Relaxed structures: amorphous Mo73N27

A learned potential made each cell by melting and quenching, and DFT then relaxed it at 0 K.

A cell of the glass, with its volume free (Mo71N26), relaxed in r2SCAN:
97
Lattice="10.8956 0 0 0 10.8956 0 0 0 10.8956" pbc="T T T"
Mo 5.202 1.825 0.145
Mo 6.823 4.256 0.146
Mo 2.602 2.97 0.438
N 3.261 5.56 0.406
N 2.186 8.351 0.582
Mo 8.148 1.668 0.73
N 4.637 10.64 0.708
N 1.263 10.764 0.721
N 0.484 3.542 0.893
Mo 8.609 8.835 0.918
Mo 4.37 8.694 1.342
Mo 9.356 4.065 1.462
Mo 0.439 1.521 1.61
N 5.851 3.007 1.699
Mo 4.657 4.753 1.736
Mo 6.422 10.849 1.716
Mo 2.338 6.766 1.771
Mo 10.3 6.725 1.881
N 5.994 7.653 1.906
Mo 3.149 0.321 2.006
Mo 0.839 9.352 2.067
N 9.457 2.058 2.232
N 2.95 3.72 2.365
Mo 7.369 6.141 2.39
Mo 0.868 4.387 2.712
Mo 9.146 0.104 2.758
N 4.86 0.516 3.188
Mo 4.395 2.479 3.153
Mo 7.201 3.282 3.181
Mo 6.913 8.828 3.322
Mo 4.863 6.854 3.566
Mo 3.046 8.851 3.591
Mo 1.279 0.61 3.937
Mo 0.943 6.853 3.95
Mo 9.431 8.347 3.89
Mo 3.045 4.726 4.149
Mo 9.271 5.477 4.052
Mo 6.594 0.469 4.249
Mo 9.928 2.8 4.184
N 8.05 1.922 4.415
N 1.192 3.396 4.426
N 8.425 10.163 4.429
Mo 6.022 4.737 4.817
Mo 3.82 0.051 4.929
Mo 1.127 9.35 5.262
N 4.319 5.867 5.383
Mo 7.24 7.044 5.413
Mo 10.149 0.061 5.495
Mo 5.24 8.885 5.483
Mo 2.335 2.487 5.713
Mo 2.775 7.065 5.748
Mo 5.059 2.405 5.792
Mo 0.586 4.838 5.867
Mo 8.651 4.551 6.334
Mo 9.832 7.333 6.319
Mo 7.922 9.658 6.326
Mo 7.949 1.957 6.393
N 6.787 5.456 6.652
N 3.727 1.012 6.764
Mo 3.6 4.439 6.798
Mo 10.428 2.604 7.114
N 0.617 6.578 7.105
Mo 1.665 0.486 7.164
Mo 5.657 0.105 7.25
N 8.013 7.828 7.266
Mo 5.033 6.417 7.545
Mo 3.491 8.827 7.469
N 7.661 0.348 7.609
Mo 6.261 3.787 7.754
Mo 0.855 8.591 7.839
Mo 9.594 0.147 8.222
Mo 2.219 6.225 8.254
Mo 1.727 3.405 8.425
Mo 10.435 5.332 8.464
Mo 7.7 6.029 8.478
Mo 6.136 8.453 8.456
N 0.466 1.39 8.557
Mo 4.094 2.128 8.591
N 2.386 10.145 8.608
Mo 8.538 3.303 9.048
Mo 8.998 8.447 8.998
N 5.499 0.678 9.262
N 10.702 9.495 9.254
N 5.617 3.257 9.572
Mo 4.154 4.691 9.731
Mo 4.143 10.22 9.682
Mo 7.258 10.624 9.711
N 8.866 1.239 9.858
Mo 1.865 0.856 10.011
Mo 10.751 2.784 10.031
Mo 3.629 7.401 10.089
N 7.284 8.661 10.223
Mo 0.454 7.723 10.51
Mo 1.277 5.193 10.702
Mo 8.985 6.041 10.689
Mo 6.187 6.854 10.781
Mo 10.155 10.6 10.858

A cell of the glass, with its volume free (Mo75N28), relaxed in r2SCAN:
103
Lattice="11.1015 0 0 0 11.1015 0 0 0 11.1015" pbc="T T T"
Mo 4.287 2.145 0.023
N 8.734 5.092 0.029
Mo 9.558 0.806 0.065
Mo 1.92 10.409 0.204
Mo 8.564 9.318 0.326
N 2.526 1.32 0.537
N 3.733 9.509 0.485
Mo 1.472 3.152 0.636
Mo 0.362 7.986 0.581
N 7.741 1.554 0.717
Mo 5.851 4.37 0.663
Mo 5.607 8.687 0.734
Mo 8.5 3.368 1.226
N 5.116 0.845 1.252
N 10.689 3.671 1.438
Mo 10.231 5.66 1.545
Mo 1.971 6.002 1.604
N 7.528 8.122 1.571
Mo 7.415 6.075 1.922
Mo 4.57 6.605 1.86
Mo 10.941 10.093 2.021
Mo 2.812 8.725 2.208
Mo 10.679 1.84 2.285
Mo 6.238 2.266 2.286
Mo 2.482 0.9 2.49
Mo 3.646 3.736 2.453
Mo 8.341 0.43 2.574
N 8.634 4.675 2.777
Mo 9.314 8.069 2.757
N 1.872 2.718 2.876
Mo 5.08 10.787 2.863
N 0.689 0.358 3.269
Mo 0.698 4.275 3.33
Mo 6.768 8.792 3.324
N 6.008 6.78 3.434
Mo 0.643 7.27 3.488
N 3.201 10.424 3.547
Mo 5.608 4.842 3.77
Mo 8.719 2.948 4.073
N 6.613 3.132 4.15
Mo 2.858 5.904 4.131
Mo 9.716 5.477 4.243
N 2.587 7.981 4.163
Mo 1.415 9.836 4.439
Mo 4.774 2.137 4.65
Mo 9.005 9.675 4.645
N 8.453 0.853 4.696
Mo 10.471 0.862 4.684
N 5.395 9.511 4.758
Mo 6.575 0.115 4.969
Mo 2.313 3.099 5.042
Mo 7.558 6.793 5.007
Mo 4.792 7.564 5.064
N 3.181 1.276 5.664
Mo 10.335 7.631 5.768
Mo 3.909 10.47 5.8
Mo 1.039 5.578 5.96
Mo 10.843 3.246 6.178
Mo 6.401 3.62 6.234
Mo 2.24 8.03 6.216
Mo 3.982 4.715 6.26
Mo 6.828 9.041 6.393
N 6.148 1.558 6.461
Mo 8.654 4.934 6.614
Mo 1.486 0.973 6.71
N 10.494 1.097 6.685
N 8.934 9.305 6.738
Mo 8.325 1.666 6.765
N 4.063 6.78 6.795
Mo 10.948 10.003 6.828
Mo 4.141 1.762 7.425
Mo 6.092 6.357 7.366
Mo 8.646 7.45 7.727
N 7.8 3.321 7.786
Mo 4.481 8.504 7.918
N 4.182 10.615 7.861
Mo 6.279 0.099 8.009
Mo 1.935 3.651 8.147
Mo 10.589 5.454 8.151
N 10.948 3.484 8.26
Mo 2.865 6.17 8.337
Mo 2.167 10.054 8.254
Mo 0.672 7.778 8.397
Mo 8.579 10.453 8.566
Mo 10.507 1.506 8.655
Mo 4.912 4.074 8.938
N 3.495 2.597 9.112
Mo 7.711 4.874 9.222
Mo 6.728 8.603 9.335
Mo 7.75 2.052 9.501
N 8.872 8.613 9.547
Mo 1.907 1.329 9.626
Mo 10.96 9.829 9.859
Mo 4.387 10.429 9.886
N 6.395 3.401 10.087
Mo 5.321 6.618 10.088
Mo 10.283 3.753 10.297
Mo 0.975 5.768 10.326
Mo 9.449 6.817 10.276
Mo 2.997 7.824 10.545
N 0.12 1.912 10.589
Mo 3.393 4.922 10.891
Mo 6.638 0.045 11.065

A cell of the glass, with its volume free (Mo71N26), relaxed in r2SCAN:
97
Lattice="10.8941 0 0 0 10.8941 0 0 0 10.8941" pbc="T T T"
Mo 1.517 4.866 0.081
Mo 2.077 10.517 0.082
Mo 6.29 7.326 0.235
Mo 4.608 1.093 0.34
N 3.585 5.052 0.355
Mo 10.38 9.002 0.499
N 10.205 4.575 0.838
Mo 5.611 4.877 0.811
N 3.045 8.766 1.082
Mo 7.227 9.836 1.257
Mo 0.053 0.825 1.367
N 5.25 10.297 1.401
N 6.981 3.349 1.499
N 7.35 5.95 1.505
Mo 10.803 6.317 1.689
Mo 3.022 6.631 1.711
N 5.075 6.695 1.815
Mo 8.546 7.524 1.904
Mo 0.496 3.393 2.018
Mo 3.31 3.678 2.001
Mo 7.957 1.664 2.051
N 4.474 1.966 2.149
Mo 2.528 1.149 2.402
Mo 8.559 4.43 2.405
Mo 4.751 8.624 2.431
Mo 1.749 9.329 2.521
Mo 9.486 10.228 2.882
Mo 5.474 0.509 3.099
Mo 5.816 3.325 3.209
Mo 6.359 6.282 3.284
N 7.505 10.811 3.25
Mo 1.547 5.447 3.443
Mo 10.859 8.072 3.722
Mo 9.932 2.25 3.808
N 3.837 3.458 4.05
Mo 7.576 8.768 4.054
Mo 0.712 0.108 4.252
N 9.24 4.173 4.318
Mo 3.054 7.448 4.31
Mo 1.69 2.869 4.541
Mo 3.648 10.311 4.48
N 2.561 1.085 4.584
Mo 9.185 6.291 4.554
N 6.013 4.919 4.673
Mo 7.321 0.894 5.148
Mo 4.05 5.185 5.091
Mo 7.551 3.572 5.186
Mo 5.199 8.23 5.305
N 1.726 4.714 5.404
Mo 4.31 2.057 5.465
N 8.325 7.643 5.843
Mo 10.574 4.223 5.865
Mo 0.839 6.61 5.908
Mo 9.928 9.137 5.876
Mo 1.807 9.071 5.996
Mo 6.723 6.239 6.162
Mo 10.209 1.186 6.263
Mo 1.961 0.775 6.632
Mo 7.381 9.184 6.886
Mo 4.756 10.32 6.928
N 0.326 10.266 7.029
N 6.782 0.268 7.145
Mo 2.63 3.859 7.096
N 6.707 4.095 7.058
Mo 3.365 7.019 7.135
Mo 5.978 2.203 7.383
Mo 9.342 6.585 7.407
N 10.214 4.61 7.798
Mo 4.942 5.066 7.773
Mo 8.486 3.573 7.921
Mo 8.522 1.044 8.071
Mo 5.576 8.022 8.328
Mo 0.433 2.789 8.36
Mo 0.987 5.669 8.421
Mo 0.159 8.419 8.365
Mo 2.812 9.388 8.536
Mo 3.39 1.128 8.719
N 2.053 7.461 8.746
Mo 0.345 0.249 9.108
N 2.019 3.812 9.148
Mo 7.197 5.85 9.113
Mo 6.4 0.024 9.32
N 5.282 1.804 9.408
Mo 8.258 8.517 9.41
N 9.871 9.691 9.538
N 5.911 4.374 9.702
Mo 4.024 3.573 9.768
N 8.519 4.392 9.804
Mo 3.791 6.579 9.778
N 6.404 9.039 10.065
Mo 9.786 6.202 10.156
Mo 7.047 2.716 10.252
Mo 9.768 2.947 10.518
Mo 4.415 9.298 10.576
Mo 8.826 0.34 10.66
Mo 1.835 2.193 10.723
Mo 1.643 7.747 10.749

A cell of the glass, with its volume free (Mo75N28), relaxed in r2SCAN:
103
Lattice="11.1117 0 0 0 11.1117 0 0 0 11.1117" pbc="T T T"
N 8.389 2.163 0.104
N 8.449 7.428 0.057
Mo 5.061 1.87 0.302
Mo 0.932 2.172 0.318
N 2.966 2.264 0.303
Mo 9.561 3.85 0.303
Mo 9.542 9.283 0.271
Mo 0.986 5.01 0.527
Mo 2.854 0.16 0.832
N 7.533 9.66 0.847
Mo 5.442 10.168 0.776
N 10.195 5.665 0.906
Mo 9.883 0.958 1.125
Mo 5.395 4.558 1.124
Mo 2.892 6.523 1.126
N 7.74 4.621 1.406
Mo 5.236 7.438 1.63
Mo 10.935 7.336 1.747
Mo 7.374 2.645 1.78
Mo 3.143 3.606 1.873
Mo 0.753 10.182 1.936
Mo 7.892 7.848 2.045
Mo 7.859 10.751 2.533
Mo 0.186 3.078 2.727
Mo 5.182 1.022 2.789
Mo 9.348 5.234 2.783
Mo 3.524 9.625 2.807
Mo 2.246 1.17 3.195
Mo 1.302 5.43 3.185
Mo 6.793 5.352 3.179
N 9.386 7.224 3.209
N 7.137 1.45 3.324
N 6.257 7.248 3.523
Mo 1.646 7.979 3.512
Mo 9.931 9.173 3.539
Mo 10.492 0.725 3.634
N 3.917 2.452 3.578
Mo 4.128 6.262 3.794
Mo 5.828 9.225 3.815
N 8.895 10.708 4.437
Mo 8.52 2.878 4.465
Mo 2.706 3.742 4.641
Mo 5.356 3.703 4.621
N 10.515 2.52 4.653
Mo 1.465 10.222 4.841
Mo 4.11 0.321 5.106
Mo 7.126 0.588 5.105
Mo 10.995 4.444 5.122
Mo 10.253 6.997 5.084
N 0.823 8.096 5.371
Mo 1.11 1.779 5.549
Mo 3.644 8.454 5.476
Mo 6.152 6.909 5.606
Mo 8.159 9.122 5.688
Mo 1.851 6.29 5.779
N 8.239 7.103 5.759
Mo 8.272 5.038 5.911
N 8.614 1.509 6.195
Mo 10.045 10.863 6.272
N 5.675 0.811 6.55
Mo 5.694 9.799 6.572
N 5.501 3.728 6.658
Mo 4.068 5.253 6.675
N 0.877 10.457 6.803
Mo 9.939 2.834 6.953
Mo 4.206 2.212 7.131
Mo 7.065 2.539 7.18
N 3.155 7.236 7.184
Mo 1.721 3.735 7.282
Mo 1.246 8.492 7.303
Mo 2.871 10.709 7.332
N 2.254 1.699 7.415
Mo 10.78 5.765 7.642
Mo 8.156 7.145 7.817
Mo 5.043 7.745 7.866
Mo 6.359 5.056 8.106
Mo 0.482 0.984 8.247
N 4.382 9.722 8.255
Mo 7.957 10.238 8.32
N 9.885 10.914 8.37
Mo 8.835 4.4 8.695
Mo 10.149 8.812 8.685
Mo 5.472 0.401 8.79
N 7.415 1.178 8.831
N 4.247 5.167 8.799
Mo 2.281 6.065 8.848
N 0.481 7.241 8.88
N 6.525 6.93 9.029
Mo 2.871 1.513 9.408
Mo 0.288 3.781 9.393
Mo 9.502 1.566 9.499
Mo 6.851 2.891 9.961
Mo 7.107 8.59 10.122
Mo 3.387 9.268 10.068
Mo 3.273 4.08 10.2
Mo 10.043 6.516 10.183
Mo 4.829 6.413 10.278
N 4.296 0.161 10.419
Mo 0.66 10.711 10.464
Mo 1.206 8.082 10.606
Mo 7.289 5.712 10.788
Mo 7.487 0.328 10.866
N 5.094 8.41 10.874

A cell of the glass, with its volume free (Mo71N26), relaxed in r2SCAN:
97
Lattice="10.8969 0 0 0 10.8969 0 0 0 10.8969" pbc="T T T"
Mo 2.126 5.559 0.077
Mo 1.54 2.731 0.349
Mo 2.731 0.066 0.581
N 3.304 3.932 0.595
Mo 5.004 5.457 0.613
Mo 9.53 7.191 0.599
Mo 3.349 7.983 0.643
Mo 7.421 9.042 0.7
Mo 9.458 2.683 0.85
N 6.685 6.749 1.138
N 0.66 6.853 1.09
Mo 7.978 5.144 1.196
Mo 4.34 2.34 1.39
Mo 6.845 1.176 1.495
Mo 9.226 10.68 1.527
Mo 0.709 9.089 1.618
N 7.586 3.165 1.782
Mo 10.686 4.911 1.787
Mo 4.977 10.274 1.838
Mo 0.263 1.264 2.398
Mo 5.468 7.741 2.354
N 1.783 10.715 2.356
Mo 2.84 4.445 2.633
N 4.699 5.483 2.623
N 9.089 6.307 2.656
N 10.02 3.157 2.874
Mo 5.964 3.914 2.854
Mo 1.688 7.008 2.907
N 10.529 10.08 3.091
Mo 2.829 1.357 3.156
Mo 9.438 8.263 3.205
Mo 2.941 9.317 3.298
Mo 7.357 10.026 3.349
N 1.049 5.068 3.431
Mo 8.366 2.054 3.602
Mo 5.403 1.319 3.975
Mo 9.09 4.715 4.09
Mo 7.517 6.925 4.233
Mo 0.578 3.173 4.312
N 5.608 7.445 4.411
N 3.831 0.007 4.469
N 7.115 4.868 4.478
Mo 4.045 6.203 4.457
Mo 9.828 0.215 4.696
Mo 3.359 3.338 4.848
Mo 0.542 8.871 4.786
Mo 5.214 9.415 4.797
Mo 1.596 5.796 5.278
Mo 5.901 3.385 5.414
Mo 7.196 0.331 5.739
Mo 10.097 6.865 5.959
Mo 8.474 8.868 6.013
Mo 2.639 10.647 6.02
N 0.475 10.705 6.115
N 1.812 3.837 6.237
N 5.579 1.43 6.342
Mo 8.845 2.606 6.26
N 1.13 7.531 6.293
Mo 0.971 1.844 6.417
Mo 7.834 5.486 6.404
Mo 3.103 8.036 6.427
N 6.508 9.45 6.635
Mo 5.654 7.484 6.658
Mo 10.604 4.36 6.835
N 7.19 3.624 6.939
Mo 3.69 5.049 6.93
Mo 9.623 0.244 7.348
Mo 3.914 2.085 7.253
Mo 0.422 9.116 7.543
Mo 4.817 10.36 7.532
Mo 1.366 6.403 8.043
Mo 6.658 1.982 8.107
Mo 5.889 4.641 8.194
N 8.758 1.982 8.373
Mo 1.724 3.751 8.43
N 7.731 5.681 8.481
Mo 9.401 6.86 8.504
Mo 7.556 9.353 8.632
N 5.831 7.825 8.668
Mo 2.209 0.954 8.838
Mo 2.857 9.252 8.905
N 0.233 10.865 8.859
N 6.274 0.039 9.02
Mo 4.017 6.727 9.027
Mo 8.493 3.885 9.134
Mo 10.606 1.91 9.415
Mo 4.028 3.451 9.57
Mo 9.845 9.725 9.895
Mo 7.982 0.77 9.987
Mo 4.738 0.922 9.997
Mo 10.668 4.804 10.008
Mo 6.758 6.645 10.021
N 8.415 8.082 9.998
Mo 0.824 7.709 10.076
Mo 5.161 9.125 10.133
Mo 6.568 3.249 10.753
N 1.889 9.259 10.782

A cell of the glass, with its volume free (Mo75N28), relaxed in r2SCAN:
103
Lattice="11.101 0 0 0 11.101 0 0 0 11.101" pbc="T T T"
Mo 5.754 0.794 0.006
N 3.09 4.069 0.214
Mo 8.251 1.762 0.451
Mo 3.386 10.363 0.576
Mo 4.99 8.181 0.804
Mo 11.068 5.793 1.04
Mo 6.386 6.117 0.979
N 9.69 7.893 0.991
Mo 10.791 3.192 1.084
Mo 2.059 7.633 1.067
N 1.57 9.586 1.285
Mo 10.621 0.415 1.361
Mo 4.874 3.91 1.382
Mo 8.4 4.375 1.529
N 7.022 0.079 1.578
Mo 7.985 9.122 1.62
Mo 3.725 1.453 1.971
Mo 2.241 4.285 1.988
Mo 10.907 9.032 2.333
Mo 6.424 2 2.544
Mo 3.842 6.522 2.54
Mo 5.337 10.251 2.548
N 7.474 5.898 2.711
Mo 9.302 6.749 2.844
N 4.652 8.379 2.813
Mo 1.079 1.972 2.954
Mo 2.176 10.394 3.133
Mo 9.181 2.167 3.195
N 4.053 4.677 3.277
Mo 6.511 7.664 3.344
Mo 7.613 10.874 3.645
Mo 6.133 4.779 3.688
Mo 1.232 6.599 3.68
N 2.834 1.131 3.782
Mo 10.872 4.383 3.829
N 7.477 3.213 3.873
N 10.696 7.834 4.001
Mo 10.434 0.076 4.238
Mo 3.826 2.933 4.221
N 9.281 5.509 4.391
Mo 3.453 8.427 4.484
Mo 4.585 0.421 4.747
Mo 8.854 8.798 4.732
N 0.66 2.759 4.792
N 8.623 1.11 4.916
Mo 3.962 5.752 5.158
Mo 0.62 9.099 5.273
Mo 6.067 9.434 5.297
Mo 6.662 1.972 5.43
Mo 1.687 1.029 5.529
Mo 8.37 4.151 5.473
N 0.521 5.545 5.549
Mo 1.869 4.014 5.791
Mo 6.759 6.607 5.772
Mo 10.187 2.193 5.923
Mo 9.835 6.64 6.007
N 3.913 4.029 6.262
Mo 1.598 7.017 6.5
Mo 8.449 10.945 6.494
Mo 2.989 9.998 6.606
Mo 5.869 4.227 6.837
Mo 4.115 2.055 6.934
Mo 4.634 7.64 6.94
Mo 7.676 8.503 7.366
Mo 5.724 10.758 7.407
Mo 0.122 0.08 7.519
Mo 10.7 4.525 7.453
N 9.561 1.251 7.742
Mo 10.383 8.924 7.661
N 1.535 4.304 7.881
Mo 1.727 2.319 8.025
Mo 8.439 2.943 8.045
Mo 3.341 5.158 7.98
Mo 8.265 5.711 8.034
N 5.887 8.946 8.269
N 2.398 9.732 8.519
Mo 6.218 1.786 8.645
N 6.804 4.337 8.567
N 4.027 6.874 8.835
Mo 1.998 7.699 8.951
Mo 3.402 0.482 9.121
Mo 8.308 11.036 9.121
Mo 10.824 6.412 9.237
N 7.609 7.305 9.154
N 1.187 0.77 9.278
Mo 5.901 6.143 9.256
Mo 4.234 9.048 9.329
N 0.09 8.492 9.479
Mo 10.47 1.819 9.698
Mo 4.101 3.159 9.814
Mo 1.313 4.354 9.998
Mo 7.028 9.012 10.1
Mo 9.521 4.2 10.173
Mo 1.254 10.105 10.269
Mo 6.729 3.837 10.53
N 1.439 6.438 10.62
N 9.493 0.331 10.745
Mo 9.807 9.391 10.706
Mo 3.662 5.948 10.764
Mo 8.6 6.718 10.81
N 5.305 9.915 10.816
N 3.796 1.355 10.959
Mo 1.749 1.851 11.066
